Relaxed point defects in Ba2InTaO6 (Fm-3m)

Each is one defect in a periodic cell, named by the atoms that it adds and removes. Nearby atoms may have rearranged, and its site needn't be the most stable one. Unless it was free, the lattice is the bulk crystal's, which may come from another functional.

Ta in place of one O atom (Ba12In6O35Ta7, charge +5), loosely relaxed in r2SCAN:
60
Lattice="8.3048 4.1524 -4.1524 4.1524 -8.3048 -4.1524 -4.1524 -4.1524 -8.3048" pbc="T T T"
Ba 6.246 -6.198 -14.564
O 6.412 -8.331 -12.669
O 8.288 -6.338 -12.59
O 4.25 -2.068 -12.622
In 4.209 -8.287 -12.473
In 8.263 -4.126 -12.468
O 1.981 -8.235 -12.417
O 4.347 -6.077 -12.421
Ta 4.152 -4.173 -12.412
O 6.148 -3.616 -12.151
Ta 5.997 -1.492 -11.891
O 4.783 -0.483 -10.642
O -0.165 -8.245 -10.503
Ba 2.033 -10.309 -10.37
O 4.209 -8.269 -10.383
Ba 2.068 -6.27 -10.433
O 4.072 -4.094 -10.409
Ba 2.263 -2.02 -10.413
Ba 6.237 -6.186 -10.315
O 0.027 -4.068 -10.342
O 8.395 -4.143 -10.237
Ba 6.316 -2.376 -9.385
O 2.078 -8.222 -8.463
O -0.447 -6.018 -8.531
Ta 0.112 -4.026 -8.455
Ta 4.1 -8.254 -8.415
O 4.069 -6.304 -8.39
O 8.507 -6.187 -8.296
O -0.087 -2.16 -8.255
O 6.396 -4.442 -8.169
Ta 8.46 -4.281 -8.215
In 4.115 -4.22 -8.242
O 10.394 -4.157 -8.18
O 8.452 -2.171 -8.176
O 4.111 -1.996 -8.177
Ta 4.182 0.015 -8.18
In 8.31 0.011 -8.182
O 1.92 -4.232 -8.101
O 6.172 -0.02 -8.14
O -0.909 -4.393 -6.79
O 3.972 -8.267 -6.462
Ba 6.219 -6.171 -6.27
O 8.338 -4.202 -6.267
O 4.071 0.096 -6.321
Ba 6.277 2.116 -6.288
Ba 2.01 -6.245 -6.214
Ba 2.106 -1.993 -6.225
O 4.203 -4.151 -6.148
O 8.492 0.007 -6.065
Ba 6.278 -2.115 -6.042
In 4.108 -8.091 -4.414
O 2.105 -4.083 -4.365
O -0.062 -1.999 -4.289
Ta 4.152 -4.107 -4.185
O 4.163 -2.095 -4.224
In 4.162 0.031 -4.168
O 6.384 0.024 -4.203
O 1.957 0.066 -4.174
O 4.119 -6.068 -4.146
Ba 2.049 -2.08 -2.493

Ta in place of one O atom (Ba12In6O35Ta7, charge +7), loosely relaxed in r2SCAN:
60
Lattice="8.3048 4.1524 -4.1524 4.1524 -8.3048 -4.1524 -4.1524 -4.1524 -8.3048" pbc="T T T"
In 8.09 -8.069 -16.376
Ba 6.201 -6.122 -14.464
O 2.075 -8.303 -12.505
In 4.202 -8.299 -12.506
O 4.234 -6.083 -12.494
O 6.131 -3.668 -12.515
O 8.251 -6.244 -12.353
O 6.309 -8.282 -12.33
Ta 4.072 -4.224 -12.333
O 4.279 -2.041 -11.863
O 0.022 -8.346 -10.534
Ba 2.05 -6.293 -10.423
O 4.208 -4.313 -10.374
Ba 2.01 -10.32 -10.292
O 4.089 -8.171 -10.349
Ba 6.309 -6.197 -10.342
O -0.006 -4.006 -10.337
O 8.224 -4.022 -10.282
Ba 2.118 -1.961 -10.329
O 4.031 0.208 -10.21
Ba 6.202 -2.212 -9.774
O -0.313 -6.083 -8.56
Ta 4.186 -8.305 -8.521
Ta -2.368 -5.831 -8.516
O 10.305 -4.172 -8.471
Ta 0.11 -4.054 -8.511
O 6.17 0.05 -8.351
In 0.041 -8.293 -8.29
O 8.341 -6.119 -8.341
In 4.166 -4.228 -8.259
Ta 8.331 -4.177 -8.278
O 4.094 -1.972 -8.302
Ta 4.131 0.073 -8.252
O 2.227 -8.296 -8.175
O 6.351 -4.193 -8.158
O 8.341 -2.109 -8.209
O 4.171 -6.416 -8.069
O 1.913 -4.292 -8.138
O -0.012 -2.218 -8.114
In 8.276 0.003 -8.083
O -1.701 -4.322 -7.532
Ba 6.261 -6.205 -6.328
O 8.457 -4.181 -6.307
Ba 2.234 -2.035 -6.332
O 4.26 0.018 -6.307
Ba 2.071 -6.265 -6.189
O 4.204 -4.098 -6.18
Ba 6.231 -2.082 -6.202
Ba 6.222 2.107 -6.243
O 8.33 0.258 -5.982
O 2.145 -4.228 -4.357
O 4.298 -6.138 -4.334
Ta 4.302 -4.205 -4.262
O 0.019 -1.996 -4.256
O 4.327 -2.141 -4.239
O 1.999 -0.014 -4.22
In 4.205 0.064 -4.235
O 6.353 0.111 -4.018
Ba 2.296 -2.282 -2.862
O 0.886 -0.554 -1.462

Ta in place of one O atom (Ba12In6O35Ta7, charge -1, atomic moments summing to 1.6 μB), loosely relaxed in r2SCAN:
60
Lattice="8.3048 4.1524 -4.1524 4.1524 -8.3048 -4.1524 -4.1524 -4.1524 -8.3048" pbc="T T T"
Ba 6.245 -6.188 -14.53
In 4.132 -8.305 -12.459
O 2 -8.24 -12.521
O 4.214 -6.136 -12.507
Ta 4.199 -4.106 -12.455
O 6.223 -4.14 -12.461
O 3.837 -2.185 -12.412
O 6.268 -8.382 -12.335
O 8.232 -6.28 -12.327
O 0.014 -8.317 -10.517
O 4.211 -4.15 -10.455
O 4.097 -8.27 -10.358
Ba 2.049 -6.157 -10.395
Ba 6.222 -6.176 -10.364
Ba 2.059 -10.377 -10.326
O 0.05 -4.091 -10.349
Ba 2.103 -2.102 -10.346
O 8.351 -4.069 -10.242
O 4.009 0.151 -10.159
Ba 6.308 -2.048 -9.741
O 2.13 -8.317 -8.406
Ta 4.108 -8.235 -8.373
O 4.101 -6.275 -8.388
O -0.007 -6.224 -8.354
In 0.04 -8.331 -8.297
O 8.429 -6.128 -8.338
Ta -2.19 -6.027 -8.292
Ta -0.152 -4.196 -8.306
O 1.964 -4.188 -8.314
Ta 8.423 -4.169 -8.257
In 4.129 -4.149 -8.304
O 10.362 -4.076 -8.279
In -3.962 -4.046 -8.294
O -0.339 -2.229 -8.265
O 6.369 -4.231 -8.213
O 4.135 -1.972 -8.24
Ta 4.094 0.049 -8.235
O 6.124 0.097 -8.222
O 8.361 -2.153 -8.125
O 4.015 -8.23 -6.444
Ba 6.239 -6.216 -6.303
O 8.388 -4.252 -6.273
O 0.066 -4.168 -6.264
Ba 2.03 -2.136 -6.319
O 4.145 0.023 -6.263
Ba 2.066 -6.187 -6.248
O 4.165 -4.154 -6.184
Ba 6.261 -2.046 -6.15
O 8.352 0.084 -6.151
Ba 6.296 2.122 -6.211
O 4.182 -2.145 -4.265
O -0.007 -1.95 -4.255
O 4.16 -6.093 -4.218
O 2.184 -4.177 -4.218
Ta 4.196 -4.156 -4.197
O 6.338 -0.121 -4.16
In 4.202 0.045 -4.172
O 1.97 0.132 -4.238
In 0.022 -4.117 -4.136
Ba 2.137 -1.985 -2.694

Ta in place of one O atom (Ba12In6O35Ta7, charge -3, atomic moments summing to 1.6 μB), loosely relaxed in r2SCAN:
60
Lattice="8.3048 4.1524 -4.1524 4.1524 -8.3048 -4.1524 -4.1524 -4.1524 -8.3048" pbc="T T T"
Ba 6.243 -6.201 -14.53
In 4.15 -8.286 -12.456
O 1.997 -8.232 -12.497
O 4.213 -6.152 -12.483
O 6.226 -4.246 -12.472
Ta 4.205 -4.068 -12.453
Ta 6.063 -2.003 -12.458
O 8.28 -6.261 -12.366
O 3.684 -2.215 -12.406
O 6.293 -8.319 -12.323
O -0.009 -8.266 -10.528
Ba 2.089 -10.376 -10.378
Ba 6.212 -6.168 -10.381
Ba 2.067 -6.141 -10.384
O 4.196 -4.147 -10.434
O 4.129 -8.28 -10.343
O 0.012 -4.143 -10.334
O 8.359 -4.122 -10.253
Ba 2.075 -2.111 -10.301
O 3.995 0.15 -10.154
Ba 6.276 -2.05 -9.813
O 2.14 -8.336 -8.441
Ta 4.119 -8.231 -8.357
O 4.089 -6.268 -8.437
In 0.04 -8.319 -8.314
O 0.093 -6.235 -8.293
O 8.439 -6.125 -8.272
Ta -0.242 -4.228 -8.312
Ta 8.426 -4.158 -8.27
In -3.899 -4.117 -8.301
O 1.99 -4.118 -8.291
In 4.131 -4.141 -8.297
O 10.359 -4.041 -8.287
O -0.122 -2.12 -8.297
O 6.368 -4.233 -8.222
O 8.359 -2.142 -8.17
O 4.152 -1.951 -8.181
Ta 4.113 0.064 -8.243
O 6.133 0.108 -8.225
O 3.962 -8.129 -6.446
Ba 1.997 -2.129 -6.359
Ba 2.047 -6.176 -6.275
Ba 6.264 -6.22 -6.263
O 8.377 -4.178 -6.286
O -0.018 -4.125 -6.276
O 4.141 0.111 -6.259
O 4.198 -4.247 -6.179
O 8.304 0.025 -6.173
Ba 6.297 2.123 -6.21
Ba 6.288 -2.032 -6.139
O 2.175 -4.208 -4.259
O 4.149 -2.164 -4.345
Ta 4.191 -4.167 -4.203
O -0.002 -1.945 -4.222
In 4.194 0.033 -4.171
O 1.976 0.147 -4.197
O 4.211 -6.115 -4.141
In 0.009 -4.119 -4.144
O 6.3 -0.182 -4.141
Ba 2.15 -2.017 -2.631

Ta in place of one O atom (Ba12In6O35Ta7, charge +2, atomic moments summing to 0.7 μB), loosely relaxed in r2SCAN:
60
Lattice="8.3048 4.1524 -4.1524 4.1524 -8.3048 -4.1524 -4.1524 -4.1524 -8.3048" pbc="T T T"
Ba 6.233 -6.171 -14.522
O 6.41 -8.27 -12.659
In 4.19 -8.257 -12.496
O 8.45 -6.347 -12.538
O 4.07 -6.132 -12.471
Ta 4.239 -4.159 -12.461
O 1.941 -8.346 -12.438
O 6.189 -4.449 -12.312
O 4.712 -2.206 -12.307
O -0.153 -8.197 -10.504
Ba 2.098 -6.211 -10.471
Ba 2.024 -10.186 -10.401
O 4.214 -8.294 -10.387
Ba 6.258 -6.311 -10.38
O 4.075 -4.188 -10.415
O 0.045 -4.13 -10.376
Ba 2.278 -2.027 -10.443
O 4.714 -0.174 -10.263
O 8.392 -4.204 -10.245
Ba 6.225 -2.66 -9.819
O 2.07 -8.131 -8.54
Ta 0.067 -3.973 -8.501
Ta 4.099 -8.275 -8.4
O 4.188 -6.319 -8.381
O 0.034 -2.096 -8.38
In -0.048 -8.266 -8.318
O 8.35 -6.18 -8.267
O -0.484 -6.054 -8.271
O 8.388 -2.223 -8.283
O 4.088 -2.056 -8.262
Ta 4.241 -0.01 -8.311
O 6.372 -4.326 -8.155
O 10.397 -4.271 -8.195
In 4.061 -4.234 -8.237
Ta 8.452 -4.243 -8.227
O 1.928 -4.359 -8.091
O 6.189 -0.148 -8.015
Ta -2.149 -4.975 -7.496
O 3.807 -8.28 -6.488
O -0.489 -4.178 -6.419
Ba 1.931 -6.215 -6.252
Ba 6.22 -6.165 -6.306
O 8.34 -4.169 -6.291
Ba 2.097 -2.002 -6.261
O 4.063 0.021 -6.338
Ba 6.236 2.057 -6.299
Ba 6.262 -2.091 -6.161
O 4.2 -4.134 -6.149
O 8.456 0.055 -6.123
In 4.124 -8.004 -4.465
O 2.071 -3.938 -4.347
O 3.816 -5.985 -4.151
In -0.048 -4.152 -4.206
Ta 4.1 -4.072 -4.195
O 4.204 -2.085 -4.208
O -0.15 -1.966 -4.248
In 4.191 0.025 -4.215
O 6.409 0.184 -4.212
O 1.94 -0.023 -4.115
Ba 2.026 -2.071 -2.286

Ta in place of one O atom (Ba12In6O35Ta7, charge +4, atomic moments summing to 0.8 μB), loosely relaxed in r2SCAN:
60
Lattice="8.3048 4.1524 -4.1524 4.1524 -8.3048 -4.1524 -4.1524 -4.1524 -8.3048" pbc="T T T"
Ba 6.231 -6.185 -14.58
O 6.406 -8.34 -12.696
O 8.286 -6.337 -12.592
O 4.2 -2.081 -12.564
In 4.207 -8.279 -12.478
O 4.36 -6.074 -12.451
O 1.98 -8.215 -12.416
Ta 4.166 -4.14 -12.444
O 6.153 -3.612 -12.19
Ta 6.027 -1.386 -11.898
O 4.885 -0.389 -10.628
O -0.172 -8.248 -10.512
Ba 2.039 -10.31 -10.386
O 4.223 -8.259 -10.388
Ba 2.059 -6.236 -10.418
O 4.086 -4.114 -10.422
Ba 2.238 -2.05 -10.42
Ba 6.228 -6.196 -10.33
O 0.033 -4.062 -10.308
O 8.395 -4.16 -10.233
Ba 6.304 -2.408 -9.455
O 2.072 -8.234 -8.497
O -0.386 -6.037 -8.46
Ta 4.091 -8.26 -8.418
O 4.071 -6.309 -8.391
Ta 0.076 -4.029 -8.394
In -0.053 -8.266 -8.318
O 8.498 -6.197 -8.3
In 8.277 -0.008 -8.325
O 6.392 -4.445 -8.173
Ta 8.459 -4.283 -8.213
In 4.102 -4.223 -8.247
O 10.397 -4.152 -8.157
O 8.414 -2.211 -8.159
O -0.12 -2.15 -8.236
O 4.102 -1.995 -8.217
Ta 4.179 0.013 -8.187
O 1.928 -4.221 -8.121
O 6.149 -0.04 -8.118
O 3.917 -8.279 -6.481
O -0.591 -4.403 -6.521
Ba 6.217 -6.187 -6.257
O 8.321 -4.228 -6.266
O 4.047 0.079 -6.319
Ba 6.27 2.095 -6.282
Ba 1.988 -6.229 -6.238
O 4.208 -4.129 -6.153
Ba 2.099 -2.009 -6.233
Ba 6.285 -2.092 -6.067
O 8.461 0.018 -6.113
In 4.116 -8.099 -4.437
O 2.104 -4.082 -4.357
O -0.066 -1.991 -4.294
O 4.108 -6.059 -4.162
Ta 4.151 -4.106 -4.189
O 4.142 -2.097 -4.214
O 6.379 0.006 -4.206
O 1.948 0.054 -4.157
In 4.155 0.023 -4.142
Ba 2.022 -2.1 -2.446

Ta in place of one O atom (Ba12In6O35Ta7, charge +6, atomic moments summing to 0.8 μB), loosely relaxed in r2SCAN:
60
Lattice="8.3048 4.1524 -4.1524 4.1524 -8.3048 -4.1524 -4.1524 -4.1524 -8.3048" pbc="T T T"
In 8.118 -8.125 -16.396
Ba 6.205 -6.122 -14.492
O 2.055 -8.322 -12.493
In 4.197 -8.279 -12.523
O 4.249 -6.094 -12.492
O 8.258 -6.242 -12.378
O 6.155 -3.733 -12.446
O 6.317 -8.265 -12.348
Ta 4.068 -4.205 -12.348
O 4.183 -2.133 -12.031
O 0.005 -8.327 -10.527
O 4.065 -8.153 -10.371
Ba 2.025 -6.274 -10.439
Ba 6.298 -6.162 -10.364
O 4.159 -4.319 -10.371
Ba 2.137 -1.959 -10.355
Ba 2.005 -10.326 -10.316
O -0.005 -4.035 -10.346
O 8.241 -4.04 -10.276
O 4.081 0.149 -10.215
Ba 6.162 -2.169 -9.738
Ta 4.166 -8.285 -8.545
O -0.21 -6.102 -8.481
Ta 0.134 -4.036 -8.508
Ta -2.283 -5.888 -8.443
O 10.293 -4.142 -8.431
In 0.048 -8.289 -8.294
O 8.353 -6.122 -8.337
In 4.155 -4.228 -8.257
Ta 8.319 -4.177 -8.284
O 4.088 -1.967 -8.271
O 6.17 0.064 -8.316
O 2.225 -8.306 -8.162
O 6.335 -4.215 -8.179
O 0.053 -2.18 -8.161
O 8.313 -2.115 -8.222
Ta 4.126 0.087 -8.247
O 4.151 -6.411 -8.062
O 1.942 -4.272 -8.102
In 8.28 0.001 -8.102
O -1.568 -4.275 -7.508
Ba 6.245 -6.209 -6.301
O 8.425 -4.18 -6.313
Ba 2.235 -2.03 -6.334
O 4.24 0.035 -6.306
Ba 2.05 -6.259 -6.182
O 4.204 -4.116 -6.171
Ba 6.232 -2.087 -6.184
Ba 6.246 2.098 -6.222
O 8.339 0.197 -6.009
O 2.131 -4.241 -4.36
O 4.254 -6.135 -4.284
O -0.003 -1.981 -4.291
O 1.982 0.031 -4.257
Ta 4.27 -4.199 -4.242
O 4.317 -2.143 -4.247
In 4.196 0.066 -4.233
O 6.334 0.054 -4.054
Ba 2.221 -2.19 -2.889
O 0.973 -0.503 -1.378

Ta in place of one O atom (Ba12In6O35Ta7, charge -2, atomic moments summing to 0.9 μB), loosely relaxed in r2SCAN:
60
Lattice="8.3048 4.1524 -4.1524 4.1524 -8.3048 -4.1524 -4.1524 -4.1524 -8.3048" pbc="T T T"
Ba 6.246 -6.194 -14.529
In 4.131 -8.309 -12.459
O 2.002 -8.217 -12.504
O 4.224 -6.145 -12.477
O 6.213 -4.165 -12.468
Ta 4.199 -4.084 -12.461
O 8.219 -6.267 -12.371
O 3.769 -2.203 -12.427
O 6.261 -8.4 -12.335
O 0.006 -8.256 -10.519
O 4.12 -8.323 -10.358
Ba 2.068 -6.154 -10.403
Ba 6.213 -6.173 -10.378
O 0.087 -4.13 -10.355
O 4.2 -4.12 -10.448
Ba 2.058 -10.385 -10.331
Ba 2.102 -2.104 -10.337
O 8.36 -4.109 -10.249
O 3.981 0.134 -10.149
Ba 6.298 -2.041 -9.791
O 4.081 -6.274 -8.453
O 2.125 -8.344 -8.439
Ta 4.106 -8.242 -8.366
In 0.033 -8.306 -8.305
O 0.118 -6.202 -8.286
O 8.441 -6.129 -8.297
Ta -2.183 -6.039 -8.291
Ta -0.15 -4.214 -8.311
Ta 8.419 -4.165 -8.265
In -3.94 -4.082 -8.297
O 1.988 -4.129 -8.292
In 4.136 -4.144 -8.304
O 10.358 -4.065 -8.275
O -0.359 -2.234 -8.304
O 6.367 -4.245 -8.226
O 4.149 -1.964 -8.184
Ta 4.096 0.051 -8.237
O 6.117 0.111 -8.218
O 8.368 -2.151 -8.144
O 3.958 -8.144 -6.452
Ba 6.234 -6.227 -6.306
O 8.371 -4.221 -6.274
O 0.051 -4.114 -6.256
Ba 2.027 -2.131 -6.304
O 4.119 0.1 -6.26
Ba 2.06 -6.177 -6.247
O 4.19 -4.24 -6.183
Ba 6.281 -2.045 -6.162
O 8.332 0.046 -6.164
Ba 6.289 2.124 -6.218
O 4.162 -2.152 -4.351
O 2.187 -4.201 -4.232
Ta 4.196 -4.159 -4.198
O -0.012 -1.947 -4.204
O 6.325 -0.158 -4.173
In 4.2 0.037 -4.175
O 1.964 0.145 -4.207
O 4.198 -6.099 -4.138
In 0.02 -4.115 -4.136
Ba 2.169 -2.003 -2.643

Ta in place of one O atom (Ba12In6O35Ta7, charge -4, atomic moments summing to 0.8 μB), loosely relaxed in r2SCAN:
60
Lattice="8.3048 4.1524 -4.1524 4.1524 -8.3048 -4.1524 -4.1524 -4.1524 -8.3048" pbc="T T T"
Ba 6.305 -6.271 -14.643
O 1.974 -8.362 -12.813
O 4.241 -2.125 -12.748
O 8.416 -6.303 -12.604
In 4.093 -8.224 -12.456
O 5.964 -4.753 -12.491
Ta 6.471 -2.497 -12.485
O 6.286 -8.151 -12.353
Ta 4.163 -4.107 -12.417
O 3.761 -6.143 -12.296
O 0.377 -8.299 -10.66
O 4.068 -4.03 -10.405
Ba 2.121 -10.31 -10.346
O 3.988 -8.298 -10.313
Ba 1.952 -6.068 -10.308
Ba 6.201 -6.137 -10.33
O -0.13 -4.173 -10.322
Ba 2.018 -2.051 -10.323
O 8.325 -4.366 -10.198
O 4.127 -0.106 -10.212
Ba 6.156 -2.052 -9.767
In 0.072 -8.37 -8.391
O 4.111 -6.254 -8.412
O -0.01 -2.04 -8.358
Ta 4.12 -8.212 -8.335
In -3.221 -4.19 -8.305
Ta -0.322 -4.189 -8.284
Ta 8.391 -4.166 -8.275
O 10.292 -4.212 -8.299
O 1.899 -4.058 -8.344
In 4.035 -4.11 -8.286
O 8.385 -2.151 -8.348
In 8.285 0.029 -8.28
Ta 4.111 0.081 -8.259
O 2.174 -8.256 -8.184
O 6.282 -4.141 -8.177
O 6.123 0.056 -8.176
O 8.239 -6.125 -8.095
O 4.061 -1.926 -8.093
O 0.221 -6.035 -7.949
O 4.286 -8.193 -6.391
Ba 1.933 -2.121 -6.372
Ba 6.242 -6.136 -6.312
O 8.416 -3.993 -6.279
O 4.164 0.241 -6.282
Ba 2.089 -6.242 -6.171
O 4.008 -4.22 -6.215
O -0.122 -3.947 -6.242
O 8.228 -0.108 -6.156
Ba 6.243 -2.012 -6.148
Ba 6.34 2.156 -6.143
O 1.964 0.094 -4.385
O 4.198 -2.124 -4.318
O 4.07 -6.124 -4.171
Ta 4.196 -4.2 -4.234
O -0.083 -1.932 -4.169
In 4.158 0.062 -4.181
O 2.15 -4.156 -4.149
O 6.245 0.202 -4.081
Ba 2.106 -1.942 -2.692

Ta in place of one Ba atom (Ba11In6O36Ta7, charge +3), loosely relaxed in r2SCAN:
60
Lattice="8.3048 4.1524 -4.1524 4.1524 -8.3048 -4.1524 -4.1524 -4.1524 -8.3048" pbc="T T T"
Ba 6.242 -6.251 -14.542
In 4.128 -8.302 -12.461
O 1.975 -8.127 -12.494
O 6.13 -4.022 -12.479
O 4.031 -2.171 -12.483
O 6.304 -8.517 -12.415
O 7.981 -6.316 -12.433
O 4.264 -6.159 -12.423
Ta 4.146 -4.149 -12.443
O -0.056 -8.228 -10.467
Ba 2.034 -6.222 -10.467
O 4.146 -4.146 -10.456
Ba 2.103 -2.074 -10.46
Ba 6.242 -6.167 -10.416
Ba 6.198 -2.103 -10.417
O 4.067 -8.576 -10.296
O 8.362 -4.151 -10.342
O 4.01 -0.052 -10.319
O -0.021 -3.973 -10.225
O 6.201 0.705 -8.812
O 2.227 -8.937 -8.692
In 0.026 -8.377 -8.353
O 3.859 -6.346 -8.373
O 8.396 -6.165 -8.359
O -2.002 -4.407 -8.38
Ta 4.08 0.068 -8.393
Ta 4.196 -8.19 -8.27
O 6.3 -4.341 -8.332
Ta -0.049 -4.202 -8.311
Ta 8.291 -4.199 -8.326
In -4.139 -4.144 -8.282
In 4.142 -4.082 -8.311
O 10.27 -4.042 -8.316
O 1.908 -3.858 -8.252
O 8.103 -2.2 -8.307
O 4.45 -1.903 -8.317
O 0.204 -6.109 -8.239
In 8.363 -0.144 -8.225
O -0.597 -2.144 -7.765
O 4.006 -8.379 -6.393
O 4.315 0.011 -6.39
O 8.296 -4.268 -6.302
Ba 6.228 -6.166 -6.156
O 4.147 -4.145 -6.158
O -0.103 -3.948 -6.21
Ba 2.313 -2.069 -6.237
Ba 6.222 -2.11 -6.186
O 8.219 0.007 -6.16
Ba 6.19 2.057 -6.192
Ba 2.086 -6.196 -6.132
Ta -1.109 -2.13 -5.803
O 0.223 -2.07 -4.398
O 4.229 -6.145 -4.215
O 2.166 -4.282 -4.159
In 4.171 0.013 -4.175
O 1.941 0.151 -4.179
Ta 4.188 -4.192 -4.111
O 4.03 -2.129 -4.127
O 6.313 -0.112 -4.102
Ba 2.071 -2.144 -2.08

Ta in place of one Ba atom (Ba11In6O36Ta7, charge +2, atomic moments summing to 0.7 μB), loosely relaxed in r2SCAN:
60
Lattice="8.3048 4.1524 -4.1524 4.1524 -8.3048 -4.1524 -4.1524 -4.1524 -8.3048" pbc="T T T"
Ba 6.245 -6.241 -14.542
In 4.143 -8.3 -12.479
O 1.967 -8.141 -12.5
O 6.137 -4.039 -12.47
O 4.041 -2.173 -12.479
In 0.019 -12.438 -12.423
O 6.325 -8.487 -12.419
O 8.015 -6.316 -12.432
O 4.255 -6.166 -12.403
Ta 4.155 -4.151 -12.436
O -0.081 -8.217 -10.48
Ba 2.043 -6.247 -10.449
Ba 6.249 -6.184 -10.412
O 4.151 -4.148 -10.444
Ba 2.107 -2.072 -10.441
Ba 6.215 -2.101 -10.408
O 4.047 -8.584 -10.316
O 8.355 -4.149 -10.337
O 4.025 -0.05 -10.319
O -0.029 -3.996 -10.246
O 6.23 0.583 -8.716
O 2.213 -8.802 -8.614
In 0.043 -8.382 -8.364
O 3.903 -6.351 -8.376
O 8.39 -6.167 -8.356
O -2.009 -4.397 -8.378
Ta 4.144 0.07 -8.386
Ta 4.167 -8.237 -8.252
O 0.182 -6.112 -8.253
O 6.308 -4.317 -8.321
Ta -0.049 -4.201 -8.328
Ta 8.298 -4.193 -8.332
In 4.143 -4.093 -8.307
O 10.276 -4.059 -8.321
O 1.911 -3.89 -8.267
O 8.143 -2.193 -8.304
O 4.426 -1.918 -8.32
In 8.32 -0.103 -8.224
O -0.547 -2.144 -7.878
O 4.049 -8.314 -6.355
O 4.318 0.011 -6.381
O 8.306 -4.255 -6.308
Ba 6.218 -6.176 -6.17
O 4.135 -4.148 -6.166
O -0.133 -3.969 -6.247
Ba 2.253 -2.069 -6.22
Ba 6.21 -2.11 -6.193
Ba 6.219 2.055 -6.237
Ba 2.069 -6.182 -6.143
O 8.241 -0.03 -6.133
Ta -1.11 -2.116 -5.907
O 0.121 -2.039 -4.26
O 4.2 -6.136 -4.217
O 2.142 -4.254 -4.173
In 4.172 0.007 -4.183
O 1.941 0.119 -4.203
Ta 4.175 -4.186 -4.119
O 4.034 -2.127 -4.139
O 6.318 -0.107 -4.094
Ba 2.058 -2.139 -2.089

Ta in place of one In atom (Ba12In5O36Ta7, charge +2), loosely relaxed in r2SCAN:
60
Lattice="8.3048 4.1524 -4.1524 4.1524 -8.3048 -4.1524 -4.1524 -4.1524 -8.3048" pbc="T T T"
Ba 6.218 -6.209 -14.52
O 1.991 -8.343 -12.462
In 4.153 -8.317 -12.467
O 6.314 -8.312 -12.495
O 8.292 -6.331 -12.498
In 8.305 -4.156 -12.458
O 4.144 -2.02 -12.451
O 4.132 -6.126 -12.446
Ta 4.146 -4.174 -12.449
O 6.124 -4.118 -12.44
O 0.013 -8.347 -10.481
O 4.142 -4.122 -10.466
Ba 2.087 -10.37 -10.361
Ba 2.066 -6.228 -10.373
Ba 6.24 -6.222 -10.378
Ba 2.057 -2.091 -10.364
Ba 6.243 -2.09 -10.366
O 4.145 -0.002 -10.433
O 4.173 -8.297 -10.276
O -0.049 -4.159 -10.277
O 8.356 -4.156 -10.288
O 2.181 -8.291 -8.269
Ta 4.16 -8.298 -8.324
O 4.162 -6.315 -8.273
O -0.05 -6.138 -8.306
O 8.355 -6.127 -8.308
Ta -4.151 -4.154 -8.305
O -2.136 -4.158 -8.297
Ta 0.008 -4.157 -8.298
O 1.958 -4.16 -8.295
In 4.153 -4.153 -8.303
O 6.348 -4.147 -8.31
Ta 8.299 -4.148 -8.308
O 10.442 -4.146 -8.307
O -0.049 -2.178 -8.298
O 8.355 -2.167 -8.299
O 4.143 -1.99 -8.332
Ta 4.145 -0.006 -8.285
O 6.124 -0.014 -8.337
In 8.305 0.002 -8.3
O -0.05 -4.149 -6.318
O 8.354 -4.147 -6.328
O 4.132 -0.008 -6.33
O 4.16 -8.302 -6.171
Ba 2.064 -6.217 -6.238
Ba 6.247 -6.216 -6.241
Ba 2.068 -2.083 -6.229
Ba 6.237 -2.078 -6.234
Ba 6.217 2.063 -6.246
O 4.163 -4.182 -6.14
O 8.292 0.044 -6.124
O 4.16 -6.281 -4.152
O 2.181 -4.186 -4.165
Ta 4.16 -4.135 -4.157
O 4.172 -2.179 -4.159
O 0.014 -1.974 -4.107
O 1.991 0.007 -4.11
In 4.153 0.01 -4.14
O 6.315 0.04 -4.143
Ba 2.088 -2.097 -2.086

Ta in place of one In atom (Ba12In5O36Ta7, charge +1, atomic moments summing to 0.8 μB), loosely relaxed in r2SCAN:
60
Lattice="8.3048 4.1524 -4.1524 4.1524 -8.3048 -4.1524 -4.1524 -4.1524 -8.3048" pbc="T T T"
Ba 6.21 -6.209 -14.523
O 2.006 -8.32 -12.459
In 4.16 -8.299 -12.462
O 6.32 -8.3 -12.508
O 8.307 -6.33 -12.504
Ta 4.148 -4.14 -12.45
O 4.149 -2.081 -12.458
Ta 4.153 0 -12.455
O 4.14 -6.128 -12.45
O 6.143 -4.15 -12.444
O 0.013 -8.342 -10.476
O 4.142 -4.128 -10.465
Ba 2.084 -10.369 -10.379
Ba 2.062 -6.212 -10.385
Ba 6.235 -6.205 -10.375
Ba 2.055 -2.096 -10.367
Ba 6.244 -2.093 -10.369
O 4.148 0.001 -10.437
O 4.179 -8.301 -10.269
O -0.034 -4.156 -10.28
O 8.348 -4.164 -10.292
In 0.007 -8.31 -8.305
O 2.182 -8.298 -8.267
Ta 4.159 -8.301 -8.317
O 4.162 -6.321 -8.264
O -0.018 -6.151 -8.302
O 8.314 -6.15 -8.31
O -2.075 -4.151 -8.302
Ta -0.022 -4.153 -8.3
O 1.971 -4.157 -8.29
In 4.153 -4.153 -8.303
Ta 8.327 -4.152 -8.306
O 10.381 -4.155 -8.304
O 6.334 -4.147 -8.315
O -0.009 -2.155 -8.296
O 8.323 -2.154 -8.304
O 4.144 -1.984 -8.341
Ta 4.146 -0.004 -8.288
O 6.123 -0.007 -8.339
In 8.298 0.005 -8.301
O -0.043 -4.142 -6.314
O 8.34 -4.149 -6.326
O 4.126 -0.005 -6.336
O 4.157 -8.307 -6.169
Ba 2.062 -6.212 -6.236
Ba 6.251 -6.209 -6.238
Ba 2.069 -2.1 -6.231
Ba 6.245 -2.092 -6.221
Ba 6.221 2.064 -6.227
O 4.163 -4.177 -6.141
O 8.293 0.037 -6.13
O 2.162 -4.155 -4.162
Ta 4.158 -4.165 -4.156
O 4.165 -2.177 -4.156
O 4.157 -6.224 -4.148
O -0.001 -1.976 -4.102
O 1.985 -0.005 -4.098
In 4.146 -0.006 -4.144
O 6.3 0.015 -4.147
Ba 2.094 -2.096 -2.083
